Relaxed point defects in SnO2 (P42/mnm)

Each is one defect in a periodic cell, named by the atoms that it adds and removes. Nearby atoms may have rearranged, and its site needn't be the most stable one. Unless it was free, the lattice is the bulk crystal's, which may come from another functional.

One O vacancy (O47Sn24, charge +2), loosely relaxed in r2SCAN:
71
Lattice="9.5198 0 0 0 9.5198 0 0 0 9.6022" pbc="T T T"
O 6.23 1.426 0.001
O 3.218 3.216 0.001
O 8.034 3.33 0.001
Sn 4.757 4.753 0.001
Sn 9.505 4.762 0.001
O 1.431 6.225 0.001
O 6.194 6.19 0.001
O 3.333 8.031 0.001
O 7.989 7.988 0.001
Sn 9.372 9.37 0.001
Sn 4.766 9.502 0.001
O 8.686 0.982 1.546
O 0.984 8.679 1.546
O 3.77 0.92 1.574
Sn 7.136 2.385 1.595
O 0.924 3.768 1.575
O 5.627 3.796 1.601
O 3.8 5.622 1.601
O 8.594 5.668 1.606
Sn 2.389 7.132 1.596
Sn 7.102 7.099 1.618
O 5.67 8.589 1.605
Sn 2.504 2.501 1.736
Sn 0.024 0.021 3.194
O 6.221 1.433 3.184
O 1.482 1.478 3.176
O 8.06 3.29 3.195
Sn 4.799 4.795 3.224
Sn 9.505 4.75 3.207
O 1.436 6.217 3.184
O 6.234 6.231 3.226
O 3.293 8.057 3.195
O 8.089 8.086 3.159
Sn 4.754 9.502 3.207
O 3.352 3.348 3.299
O 3.83 0.918 4.802
O 8.624 0.937 4.802
Sn 2.362 2.357 4.803
Sn 7.133 2.361 4.802
O 0.922 3.825 4.802
O 5.721 3.85 4.802
O 3.855 5.717 4.802
O 8.6 5.698 4.802
Sn 2.366 7.128 4.802
Sn 7.194 7.191 4.802
O 0.941 8.619 4.802
O 5.7 8.596 4.802
O 3.352 3.349 6.306
Sn 0.025 0.021 6.41
O 6.221 1.432 6.421
O 1.482 1.477 6.429
O 8.06 3.291 6.409
Sn 9.506 4.75 6.396
Sn 4.799 4.795 6.381
O 1.437 6.216 6.42
O 6.234 6.23 6.379
O 3.293 8.058 6.409
O 8.089 8.086 6.445
Sn 4.754 9.502 6.397
Sn 2.505 2.502 7.868
O 3.772 0.921 8.03
Sn 7.136 2.385 8.008
O 0.924 3.768 8.03
O 5.626 3.795 8.004
O 3.8 5.623 8.004
O 8.594 5.668 7.998
Sn 2.389 7.131 8.008
Sn 7.102 7.099 7.986
O 5.671 8.59 7.998
O 8.685 0.981 8.058
O 0.983 8.678 8.058

One O vacancy (O47Sn24, charge +1, atomic moments summing to 0.7 μB), loosely relaxed in r2SCAN:
71
Lattice="9.5198 0 0 0 9.5198 0 0 0 9.6022" pbc="T T T"
O 6.234 1.434 0.001
O 3.277 3.275 0.001
O 8.04 3.33 0.001
Sn 4.766 4.762 0.001
Sn 9.505 4.773 0.001
O 1.438 6.23 0.001
O 6.209 6.206 0.001
O 3.333 8.038 0.001
O 8.036 8.034 0.001
Sn 9.451 9.447 0.001
Sn 4.776 9.502 0.001
O 3.801 0.903 1.582
O 8.658 0.972 1.574
Sn 2.416 2.414 1.641
Sn 7.139 2.389 1.597
O 0.906 3.801 1.582
O 5.659 3.817 1.602
O 3.822 5.656 1.603
O 8.592 5.683 1.605
Sn 2.394 7.136 1.597
Sn 7.119 7.116 1.612
O 5.686 8.589 1.606
O 0.979 8.657 1.572
Sn 0.018 0.012 3.201
O 6.22 1.44 3.187
O 1.47 1.463 3.204
O 3.316 3.313 3.216
O 8.058 3.3 3.203
Sn 4.775 4.771 3.211
Sn 9.51 4.755 3.204
O 1.442 6.219 3.187
O 6.224 6.22 3.218
O 3.303 8.055 3.204
O 8.081 8.078 3.176
Sn 4.758 9.508 3.204
O 3.842 0.925 4.803
O 8.605 0.928 4.802
Sn 2.383 2.379 4.803
Sn 7.131 2.366 4.802
O 0.929 3.837 4.8
O 5.686 3.828 4.802
O 3.833 5.682 4.802
O 8.599 5.694 4.803
Sn 2.37 7.126 4.802
Sn 7.172 7.168 4.802
O 0.932 8.6 4.802
O 5.697 8.595 4.801
Sn 0.017 0.014 6.403
O 6.224 1.437 6.417
O 1.467 1.466 6.401
O 3.317 3.314 6.388
O 8.058 3.3 6.4
Sn 4.775 4.771 6.393
Sn 9.512 4.753 6.399
O 1.444 6.216 6.417
O 6.224 6.22 6.387
O 3.303 8.055 6.401
O 8.081 8.078 6.428
Sn 4.759 9.507 6.4
O 3.805 0.904 8.022
O 8.661 0.975 8.032
Sn 2.417 2.414 7.962
Sn 7.14 2.389 8.007
O 0.906 3.798 8.022
O 5.659 3.818 8.002
O 3.822 5.655 8.003
O 8.593 5.683 7.998
Sn 2.393 7.135 8.007
Sn 7.12 7.116 7.992
O 5.686 8.588 7.999
O 0.976 8.654 8.03

One Sn vacancy (O48Sn23, charge -4), loosely relaxed in r2SCAN:
71
Lattice="9.5198 0 0 0 9.5198 0 0 0 9.6022" pbc="T T T"
Sn 4.763 0.001 -0.001
O 1.491 1.488 -0.001
O 6.155 1.502 -0.001
O 3.336 3.334 -0.001
Sn 0.003 4.76 -0.001
O 1.505 6.151 -0.001
O 3.371 8.018 -0.001
O 8.032 8.03 -0.001
O 3.842 0.911 1.613
Sn 2.334 2.331 1.566
Sn 7.168 2.355 1.602
O 0.913 3.839 1.612
O 5.694 3.827 1.611
O 3.831 5.692 1.611
O 8.611 5.68 1.612
Sn 2.358 7.164 1.602
Sn 7.188 7.186 1.566
O 5.682 8.608 1.612
O 8.54 0.997 1.742
O 0.992 8.529 1.744
Sn 0.002 0 3.122
Sn 4.763 0 3.204
O 1.478 1.472 3.225
O 6.138 1.509 3.231
O 3.302 3.301 3.183
O 8.008 3.389 3.232
Sn 0.003 4.76 3.204
Sn 4.762 4.759 3.194
O 1.516 6.132 3.232
O 6.222 6.219 3.184
O 3.39 8.007 3.232
O 8.046 8.048 3.222
O 3.814 0.901 4.8
O 8.604 0.92 4.801
Sn 2.392 2.388 4.8
Sn 7.163 2.36 4.799
O 0.902 3.808 4.801
O 5.68 3.839 4.8
O 3.843 5.679 4.8
O 8.624 5.713 4.8
Sn 7.135 7.132 4.8
Sn 2.362 7.16 4.801
O 0.92 8.6 4.8
O 5.713 8.619 4.801
Sn 4.763 0 6.397
O 1.477 1.473 6.377
O 6.137 1.512 6.369
O 3.302 3.301 6.418
O 8.009 3.389 6.368
Sn 0.003 4.761 6.397
Sn 4.762 4.76 6.406
O 1.516 6.132 6.369
O 6.222 6.219 6.417
O 3.389 8.008 6.369
O 8.047 8.047 6.377
Sn 0.002 -0.001 6.479
O 8.534 0.994 7.857
O 0.99 8.528 7.858
O 3.842 0.911 7.988
Sn 2.334 2.332 8.035
Sn 7.167 2.356 7.999
O 0.913 3.839 7.988
O 5.693 3.828 7.989
O 3.83 5.692 7.99
O 8.612 5.681 7.988
Sn 2.357 7.165 7.998
Sn 7.189 7.187 8.034
O 5.682 8.608 7.989
O 8.019 3.37 9.601
Sn 4.762 4.759 9.601
O 6.187 6.185 9.601

One Sn vacancy (O48Sn23, charge -3, atomic moments summing to 0.8 μB), loosely relaxed in r2SCAN:
71
Lattice="9.5198 0 0 0 9.5198 0 0 0 9.6022" pbc="T T T"
Sn 4.763 0 -0.001
O 1.476 1.472 -0.001
O 6.161 1.497 -0.001
O 3.328 3.326 -0.001
O 1.5 6.157 -0.001
O 3.364 8.024 -0.001
O 3.836 0.911 1.607
Sn 2.344 2.342 1.573
Sn 7.162 2.361 1.597
O 0.912 3.833 1.608
O 5.692 3.829 1.608
O 3.833 5.69 1.609
O 8.612 5.687 1.607
Sn 2.365 7.157 1.598
Sn 7.18 7.177 1.572
O 5.688 8.609 1.607
O 8.546 0.981 1.715
O 0.981 8.538 1.716
Sn 0.003 -0.001 3.132
Sn 4.763 0 3.202
O 1.472 1.467 3.217
O 6.153 1.5 3.223
O 3.302 3.3 3.186
O 8.02 3.372 3.223
Sn 0.003 4.76 3.203
Sn 4.763 4.759 3.195
O 1.504 6.148 3.223
O 6.223 6.219 3.186
O 3.373 8.02 3.223
O 8.052 8.052 3.216
O 3.816 0.903 4.8
O 8.603 0.919 4.8
Sn 2.389 2.385 4.8
Sn 7.16 2.362 4.8
O 0.905 3.811 4.801
O 5.682 3.838 4.8
O 3.842 5.681 4.8
O 8.621 5.708 4.8
Sn 7.137 7.134 4.8
Sn 2.364 7.158 4.8
O 0.92 8.6 4.8
O 5.71 8.616 4.8
Sn 4.763 0 6.398
O 1.472 1.467 6.384
O 6.152 1.5 6.377
O 3.302 3.3 6.414
O 8.021 3.372 6.377
Sn 0.003 4.76 6.398
Sn 4.762 4.76 6.405
O 1.505 6.148 6.377
O 6.223 6.22 6.414
O 3.373 8.019 6.378
O 8.052 8.051 6.383
Sn 0.001 0.001 6.468
O 8.542 0.981 7.885
O 0.978 8.54 7.887
O 3.837 0.91 7.993
Sn 2.345 2.342 8.028
Sn 7.16 2.363 8.002
O 0.913 3.833 7.993
O 5.691 3.83 7.991
O 3.833 5.69 7.992
O 8.613 5.687 7.993
Sn 2.364 7.158 8.003
Sn 7.18 7.177 8.027
O 5.689 8.609 7.993
O 8.025 3.363 9.601
Sn 0.003 4.76 9.601
Sn 4.762 4.76 9.601
O 6.196 6.193 9.601
O 8.052 8.05 9.601

One interstitial O atom (O49Sn24, charge -2), loosely relaxed in r2SCAN:
73
Lattice="9.5198 0 0 0 9.5198 0 0 0 9.6022" pbc="T T T"
Sn 0.035 4.747 0.005
Sn 4.733 4.771 0.009
Sn 4.598 0.008 0.058
Sn 0.206 9.501 0.073
O 2.309 9.514 0.822
Sn 2.356 2.169 1.522
Sn 2.378 7.351 1.533
O 8.654 0.942 1.607
Sn 7.14 2.358 1.592
O 0.965 3.826 1.602
O 5.701 3.842 1.601
O 3.796 5.697 1.599
O 8.58 5.664 1.601
Sn 7.161 7.163 1.594
O 5.644 8.576 1.607
O 4.21 1.235 1.718
O 0.494 8.219 1.757
Sn 4.833 0.028 3.232
O 1.435 1.39 3.208
O 3.234 3.297 3.171
O 8.097 3.316 3.193
Sn 4.699 4.746 3.167
Sn 0.062 4.773 3.17
O 1.542 6.203 3.182
O 6.188 6.198 3.19
O 3.32 8.131 3.204
Sn 9.448 9.484 3.238
O 6.359 1.402 3.256
O 7.897 8.133 3.27
O 3.85 0.942 4.812
Sn 2.358 2.372 4.762
Sn 7.196 2.412 4.813
O 0.906 3.842 4.809
O 5.7 3.827 4.766
O 3.86 5.678 4.81
O 8.583 5.695 4.765
Sn 2.406 7.147 4.766
Sn 7.079 7.104 4.815
O 0.913 8.577 4.819
O 8.619 0.935 4.853
O 5.654 8.582 4.852
O 3.326 3.269 6.35
Sn 4.75 0.027 6.432
O 1.44 1.469 6.38
O 6.213 1.486 6.394
O 8.079 3.319 6.432
Sn 4.795 4.701 6.389
Sn 9.489 4.821 6.386
O 1.442 6.249 6.351
O 6.206 6.2 6.436
O 8.066 8.033 6.392
O 3.327 8.05 6.381
Sn 0.009 9.495 6.436
O 0.995 3.996 7.934
O 3.779 5.541 7.942
O 8.588 0.843 8.021
O 3.766 0.928 8.004
Sn 7.161 2.323 8.028
Sn 2.35 2.449 7.962
O 5.701 3.807 8.014
O 8.583 5.709 8.013
Sn 2.414 7.077 7.965
Sn 7.131 7.195 8.031
O 0.993 8.581 7.993
O 5.7 8.675 8.013
O 1.11 1.857 9.448
O 3.636 7.702 9.465
O 6.219 1.418 9.6
O 3.323 3.25 9.593
O 8.06 3.32 9.596
O 6.224 6.204 9.599
O 1.443 6.27 9.593
O 8.071 8.104 9.596

One interstitial O atom (O49Sn24, charge -1, atomic moments summing to 0.9 μB), loosely relaxed in r2SCAN:
73
Lattice="9.5198 0 0 0 9.5198 0 0 0 9.6022" pbc="T T T"
Sn 4.773 4.792 0.002
O 6.241 6.238 0.001
Sn 0.075 9.514 0.015
O 1.78 9.236 1.132
O 8.644 0.924 1.598
O 3.947 1.006 1.578
Sn 2.355 2.324 1.555
Sn 7.172 2.389 1.589
O 5.708 3.842 1.592
O 0.951 3.854 1.592
O 3.827 5.703 1.588
O 8.577 5.651 1.599
Sn 2.357 7.227 1.579
Sn 7.189 7.17 1.615
O 5.702 8.603 1.596
O 0.356 7.998 1.907
Sn 4.795 0.012 3.193
O 1.424 1.458 3.2
O 6.26 1.457 3.199
O 3.29 3.292 3.168
O 8.106 3.304 3.192
Sn 0.045 4.773 3.19
Sn 4.733 4.765 3.173
O 1.593 6.114 3.221
O 6.212 6.204 3.189
O 3.321 8.09 3.197
Sn 9.488 9.499 3.227
O 7.867 8.188 3.283
O 3.843 0.948 4.777
O 8.616 0.943 4.828
Sn 2.37 2.385 4.77
Sn 7.172 2.398 4.792
O 0.919 3.84 4.809
O 5.707 3.839 4.769
O 3.882 5.691 4.811
O 8.605 5.716 4.771
Sn 2.416 7.14 4.786
Sn 7.092 7.132 4.814
O 0.939 8.588 4.808
O 5.64 8.592 4.826
Sn 4.747 0.039 6.395
O 1.474 1.471 6.388
O 6.215 1.49 6.389
O 3.344 3.29 6.357
O 8.08 3.329 6.399
Sn 4.801 4.733 6.389
Sn 9.518 4.808 6.385
O 1.469 6.241 6.381
O 6.231 6.206 6.423
O 3.325 8.074 6.388
O 8.083 8.054 6.39
Sn 0.026 9.515 6.407
O 3.815 0.924 8.016
O 8.605 0.898 7.994
Sn 2.402 2.444 7.969
Sn 7.175 2.371 7.998
O 5.717 3.833 8.007
O 0.978 3.935 7.952
O 3.832 5.626 7.962
O 8.6 5.704 8.004
Sn 2.426 7.128 7.984
Sn 7.156 7.17 8.006
O 0.971 8.597 7.988
O 5.733 8.649 7.958
O 1.296 1.718 9.489
O 3.537 7.885 9.524
O 6.255 1.451 9.594
O 3.342 3.31 9.593
O 8.095 3.314 9.587
Sn 0.036 4.767 9.591
O 1.462 6.257 9.586
O 8.06 8.111 9.582
Sn 4.794 9.505 9.587

One interstitial Sn atom (O48Sn25, charge +4), relaxed in r2SCAN:
73
Lattice="9.5198 0 0 0 9.5198 0 0 0 9.6022" pbc="T T T"
Sn 2.398 0.003 0.001
Sn 9.087 0.122 0
O 6.401 1.448 0
O 1.314 1.649 0.001
O 3.349 3.308 0
O 8.127 3.256 0
Sn 4.811 4.772 0
Sn 9.492 4.751 0
O 1.433 6.218 0
O 6.18 6.267 0
O 3.472 7.874 0
O 7.89 8.091 0
Sn 5.227 9.402 -0.001
O 3.737 0.809 1.397
O 1.047 8.72 1.396
Sn 7.153 2.466 1.65
O 0.96 3.95 1.623
O 5.718 3.872 1.595
O 3.823 5.577 1.622
O 8.589 5.657 1.594
Sn 7.155 7.061 1.65
O 8.554 0.955 1.699
Sn 2.423 2.599 1.663
Sn 2.358 6.926 1.663
O 5.748 8.57 1.702
O 1.506 1.477 3.131
O 3.276 8.048 3.131
Sn 0.055 0.024 3.215
O 6.123 1.484 3.163
O 8.077 3.283 3.243
Sn 4.82 4.768 3.237
Sn 9.479 4.759 3.238
O 6.227 6.242 3.24
O 8.18 8.041 3.165
Sn 4.725 9.503 3.214
O 3.407 3.271 3.256
O 1.375 6.253 3.256
O 3.764 0.852 4.801
O 8.598 0.908 4.801
Sn 7.102 2.319 4.801
Sn 2.372 2.36 4.802
O 0.948 3.832 4.801
O 5.735 3.842 4.801
O 3.835 5.694 4.801
O 8.566 5.686 4.801
Sn 2.411 7.164 4.801
Sn 7.195 7.206 4.801
O 5.702 8.619 4.801
O 1.018 8.673 4.801
O 3.407 3.271 6.347
O 1.375 6.253 6.346
Sn 0.055 0.024 6.387
O 6.123 1.484 6.439
O 8.077 3.282 6.359
Sn 4.82 4.768 6.365
Sn 9.479 4.758 6.364
O 6.227 6.241 6.362
O 8.18 8.041 6.437
Sn 4.725 9.503 6.388
O 1.506 1.476 6.471
O 3.276 8.049 6.471
O 8.554 0.954 7.903
Sn 2.423 2.598 7.94
Sn 2.358 6.927 7.939
O 5.747 8.568 7.9
Sn 7.153 2.466 7.953
O 0.96 3.949 7.98
O 5.718 3.871 8.007
O 3.823 5.577 7.981
O 8.588 5.655 8.008
Sn 7.155 7.061 7.952
O 3.739 0.81 8.206
O 1.048 8.721 8.208

One interstitial Sn atom (O48Sn25, charge +2), relaxed in r2SCAN:
73
Lattice="9.5198 0 0 0 9.5198 0 0 0 9.6022" pbc="T T T"
Sn 2.399 0.005 0.002
Sn 9.086 0.133 0.003
O 6.378 1.463 0
O 1.299 1.656 0.001
O 3.359 3.318 0.002
O 8.132 3.252 0
Sn 9.497 4.743 0
Sn 4.808 4.779 0.001
O 6.174 6.272 0
O 3.49 7.87 0
O 7.901 8.082 -0.001
O 3.727 0.819 1.42
O 1.05 8.709 1.405
O 5.73 3.883 1.595
O 0.966 3.954 1.628
O 3.821 5.577 1.63
O 8.579 5.647 1.594
O 8.527 0.948 1.716
Sn 7.147 2.462 1.65
Sn 2.426 2.592 1.665
Sn 2.355 6.931 1.664
Sn 7.157 7.061 1.652
O 5.77 8.571 1.717
O 1.488 1.486 3.141
O 3.287 8.042 3.139
Sn 0.056 0.017 3.214
O 6.113 1.5 3.17
O 8.081 3.285 3.242
Sn 4.82 4.766 3.239
Sn 9.478 4.761 3.239
O 6.223 6.238 3.244
O 8.189 8.026 3.17
Sn 4.72 9.512 3.212
O 3.406 3.281 3.263
O 1.375 6.244 3.263
O 3.756 0.86 4.802
O 8.587 0.896 4.803
Sn 7.108 2.32 4.801
Sn 2.364 2.364 4.801
O 0.945 3.835 4.799
O 5.745 3.845 4.8
O 3.837 5.692 4.804
O 8.556 5.684 4.802
Sn 2.416 7.161 4.801
Sn 7.19 7.21 4.801
O 5.712 8.633 4.798
O 1.025 8.667 4.799
O 3.406 3.28 6.34
O 1.376 6.244 6.34
Sn 0.058 0.016 6.389
O 6.115 1.499 6.433
O 8.083 3.284 6.359
Sn 4.82 4.766 6.365
Sn 9.479 4.761 6.363
O 6.225 6.237 6.359
O 8.191 8.024 6.432
Sn 4.722 9.511 6.387
O 1.491 1.485 6.463
O 3.289 8.042 6.462
O 8.531 0.949 7.892
Sn 2.427 2.593 7.939
Sn 2.356 6.932 7.938
O 5.773 8.571 7.878
Sn 7.149 2.462 7.952
O 0.964 3.95 7.971
O 5.73 3.883 8.005
O 3.819 5.574 7.977
O 8.58 5.646 8.011
Sn 7.158 7.06 7.951
O 3.735 0.818 8.194
O 1.057 8.712 8.188
O 1.426 6.207 9.601
Sn 5.235 9.381 9.598

One interstitial Sn atom (O48Sn25, charge +3, atomic moments summing to 0.9 μB), loosely relaxed in r2SCAN:
73
Lattice="9.5198 0 0 0 9.5198 0 0 0 9.6022" pbc="T T T"
Sn 2.396 0.004 0.001
Sn 9.088 0.127 0.002
O 6.384 1.46 0
O 1.305 1.652 0.001
O 3.357 3.31 0.001
O 8.133 3.25 0
Sn 9.494 4.747 0
Sn 4.809 4.776 0
O 1.426 6.215 -0.001
O 6.172 6.275 0
O 3.482 7.873 0
O 7.907 8.078 0
O 3.731 0.813 1.408
O 1.05 8.715 1.402
O 5.727 3.881 1.595
O 0.966 3.954 1.624
O 3.818 5.575 1.625
O 8.58 5.648 1.594
Sn 7.156 7.062 1.65
O 8.536 0.947 1.707
Sn 7.15 2.465 1.65
Sn 2.425 2.595 1.664
Sn 2.355 6.929 1.663
O 5.765 8.576 1.708
O 1.495 1.483 3.136
O 3.285 8.043 3.135
Sn 0.055 0.021 3.215
O 6.116 1.495 3.166
O 8.082 3.28 3.242
Sn 4.82 4.767 3.238
Sn 9.478 4.759 3.238
O 6.222 6.244 3.241
O 8.187 8.03 3.168
Sn 4.724 9.507 3.213
O 3.408 3.274 3.259
O 1.374 6.25 3.259
O 3.76 0.854 4.802
O 8.59 0.899 4.803
Sn 7.105 2.321 4.801
Sn 2.369 2.362 4.801
O 0.948 3.835 4.8
O 5.742 3.846 4.801
O 3.835 5.692 4.803
O 8.558 5.681 4.802
Sn 2.413 7.163 4.801
Sn 7.192 7.206 4.801
O 5.71 8.628 4.799
O 1.023 8.673 4.801
O 3.408 3.274 6.344
O 1.374 6.25 6.343
Sn 0.056 0.021 6.389
O 6.117 1.494 6.436
O 8.082 3.28 6.36
Sn 4.82 4.767 6.365
Sn 9.479 4.759 6.364
O 6.222 6.243 6.362
O 8.188 8.03 6.434
Sn 4.725 9.506 6.388
O 1.496 1.483 6.467
O 3.286 8.043 6.467
O 8.538 0.947 7.898
Sn 2.425 2.596 7.94
Sn 2.356 6.93 7.938
O 5.767 8.576 7.89
Sn 7.151 2.464 7.952
O 5.727 3.881 8.007
O 0.964 3.952 7.976
O 3.817 5.573 7.979
O 8.58 5.647 8.009
Sn 7.157 7.061 7.952
O 3.736 0.813 8.2
O 1.054 8.715 8.196
Sn 5.229 9.394 9.6

O in place of one Sn atom (O49Sn23, charge -2), loosely relaxed in r2SCAN:
72
Lattice="9.5198 0 0 0 9.5198 0 0 0 9.6022" pbc="T T T"
O 6.141 1.515 0.023
O 3.343 3.35 0.007
Sn 4.743 4.812 0.014
O 3.834 0.919 1.609
Sn 2.324 2.349 1.57
Sn 7.16 2.385 1.635
O 0.886 3.853 1.618
O 5.726 3.876 1.585
O 3.861 5.726 1.619
O 8.605 5.746 1.565
Sn 2.346 7.179 1.594
Sn 7.166 7.205 1.591
O 5.73 8.652 1.591
O 0.933 8.513 1.691
O 8.573 1.078 1.838
Sn 0.043 9.518 3.125
Sn 4.754 0.028 3.206
O 1.5 1.46 3.234
O 6.142 1.528 3.249
O 3.304 3.303 3.183
Sn 4.779 4.734 3.195
Sn 9.511 4.79 3.201
O 1.514 6.141 3.217
O 6.219 6.223 3.171
O 3.389 8.028 3.211
O 8.057 8.067 3.197
O 7.991 3.426 3.259
O 3.817 0.927 4.82
Sn 2.373 2.397 4.809
Sn 7.181 2.355 4.822
O 0.892 3.819 4.796
O 5.696 3.829 4.831
O 3.85 5.657 4.785
O 8.597 5.698 4.815
Sn 2.409 7.125 4.779
Sn 7.13 7.145 4.763
O 0.961 8.562 4.758
O 5.716 8.636 4.792
O 8.617 0.888 4.853
Sn 4.758 0 6.393
O 1.416 1.488 6.407
O 6.187 1.487 6.419
O 3.287 3.297 6.43
Sn 0.013 4.76 6.399
Sn 4.726 4.754 6.397
O 1.514 6.149 6.365
O 6.187 6.213 6.353
O 3.382 8.014 6.362
O 8.059 8.032 6.35
Sn 0.09 9.425 6.397
O 8.097 3.257 6.458
Sn 7.112 7.133 7.922
O 0.994 8.541 7.871
O 8.336 0.661 8.001
O 3.849 0.926 7.982
Sn 2.343 2.348 8.047
Sn 7.071 2.407 8.039
O 0.922 3.859 7.99
O 5.697 3.905 8.006
O 3.864 5.728 7.991
O 8.582 5.696 7.991
Sn 2.364 7.164 7.993
O 5.692 8.612 7.991
O 8.571 0.101 9.316
O 8.072 8.163 9.45
Sn 4.729 0.012 9.6
O 1.461 1.519 9.598
O 8.056 3.316 9.587
Sn 0.014 4.761 9.593
O 1.51 6.157 9.589
O 6.262 6.271 9.591
O 3.371 8.019 9.596

O in place of one Sn atom (O49Sn23, charge -4), loosely relaxed in r2SCAN:
72
Lattice="9.5198 0 0 0 9.5198 0 0 0 9.6022" pbc="T T T"
O 7.992 3.351 0.019
Sn 0 4.715 0.027
O 1.491 6.124 0.003
O 0.897 1.799 0.433
O 3.781 0.912 1.586
Sn 7.125 2.329 1.604
Sn 2.353 2.392 1.647
O 5.649 3.805 1.604
O 3.793 5.652 1.608
O 8.571 5.666 1.609
Sn 2.334 7.152 1.598
Sn 7.174 7.199 1.561
O 5.642 8.609 1.6
O 0.964 3.946 1.682
O 1 8.554 1.72
O 8.306 0.818 1.826
Sn 9.511 9.498 3.119
Sn 4.723 0.002 3.186
O 1.446 1.469 3.243
O 6.045 1.555 3.245
O 3.318 3.297 3.229
O 8.011 3.358 3.21
Sn 4.766 4.767 3.198
Sn 9.484 4.79 3.224
O 1.479 6.165 3.249
O 6.209 6.217 3.171
O 3.375 7.991 3.222
O 8.079 7.975 3.233
O 3.786 0.869 4.801
O 8.586 0.902 4.797
Sn 7.158 2.349 4.789
Sn 2.36 2.359 4.8
O 0.878 3.793 4.798
O 5.702 3.859 4.801
O 3.854 5.69 4.798
O 8.592 5.687 4.836
Sn 7.118 7.117 4.8
Sn 2.353 7.157 4.809
O 0.911 8.593 4.803
O 5.697 8.601 4.764
O 1.462 1.45 6.354
O 6.149 1.49 6.35
O 3.306 3.303 6.374
O 8.001 3.365 6.377
Sn 0.004 4.723 6.413
Sn 4.768 4.761 6.4
O 1.551 6.051 6.353
O 6.213 6.211 6.428
O 3.369 7.999 6.388
O 7.991 8.063 6.366
Sn 4.788 9.483 6.377
Sn 9.5 9.51 6.482
O 0.834 8.314 7.775
O 3.925 0.94 7.926
O 8.534 0.982 7.877
Sn 2.391 2.342 7.957
Sn 7.15 2.333 8
O 0.923 3.787 8.008
O 5.66 3.796 7.992
O 3.803 5.64 7.995
O 8.608 5.636 8.002
Sn 2.335 7.12 7.996
Sn 7.202 7.171 8.038
O 5.677 8.576 7.988
O 1.711 0.911 9.157
O 6.12 1.493 9.596
O 3.277 3.266 9.6
Sn 4.738 4.736 9.601
O 6.166 6.171 9.6
O 3.355 7.989 9.58
O 8.027 8.026 9.601
Sn 4.724 9.51 9.574

O in place of one Sn atom (O49Sn23, charge -1, atomic moments summing to 0.9 μB), loosely relaxed in r2SCAN:
72
Lattice="9.5198 0 0 0 9.5198 0 0 0 9.6022" pbc="T T T"
O 6.165 1.495 0.019
O 3.342 3.353 0.002
Sn 4.731 4.825 0.015
O 3.842 0.926 1.608
Sn 2.329 2.354 1.559
Sn 7.127 2.409 1.627
O 0.89 3.858 1.614
O 5.717 3.896 1.586
O 3.859 5.737 1.62
O 8.596 5.746 1.574
Sn 2.343 7.185 1.595
Sn 7.135 7.176 1.634
O 5.724 8.641 1.594
O 8.51 1.005 1.738
O 0.91 8.511 1.652
Sn 0.044 9.501 3.102
Sn 4.751 0.028 3.206
O 1.465 1.467 3.212
O 6.16 1.521 3.243
O 3.294 3.295 3.181
O 8.032 3.369 3.239
Sn 4.754 4.732 3.2
Sn 9.518 4.789 3.202
O 1.509 6.154 3.216
O 6.205 6.21 3.198
O 3.371 8.042 3.21
O 8.052 8.066 3.205
O 0.957 8.564 4.746
O 3.823 0.94 4.82
O 8.617 0.885 4.814
Sn 2.359 2.391 4.802
Sn 7.18 2.357 4.828
O 0.896 3.826 4.799
O 5.696 3.819 4.832
O 3.844 5.656 4.792
O 8.583 5.686 4.816
Sn 2.41 7.127 4.781
Sn 7.125 7.146 4.776
O 5.708 8.636 4.795
Sn 4.757 0.005 6.396
O 1.399 1.487 6.404
O 6.244 1.453 6.445
O 3.281 3.292 6.426
Sn 4.721 4.749 6.399
Sn 0.016 4.767 6.402
O 1.505 6.17 6.372
O 6.186 6.21 6.357
O 3.36 8.032 6.369
O 8.052 8.056 6.361
Sn 0.082 9.434 6.361
O 8.111 3.242 6.469
Sn 7.103 7.132 7.918
O 0.978 8.552 7.861
O 3.856 0.936 7.982
Sn 2.34 2.352 8.045
O 0.92 3.867 7.994
O 5.696 3.917 8.013
O 3.866 5.737 7.99
O 8.584 5.717 7.996
Sn 2.368 7.165 7.996
O 5.685 8.603 7.992
O 8.403 0.644 8.111
Sn 7.069 2.432 8.054
O 8.835 9.479 9.284
O 8.027 8.254 9.476
Sn 4.727 0.008 9.599
O 1.457 1.513 9.595
O 8.054 3.328 9.598
Sn 0.017 4.772 9.597
O 1.498 6.178 9.586
O 6.275 6.297 9.598
O 3.357 8.029 9.594
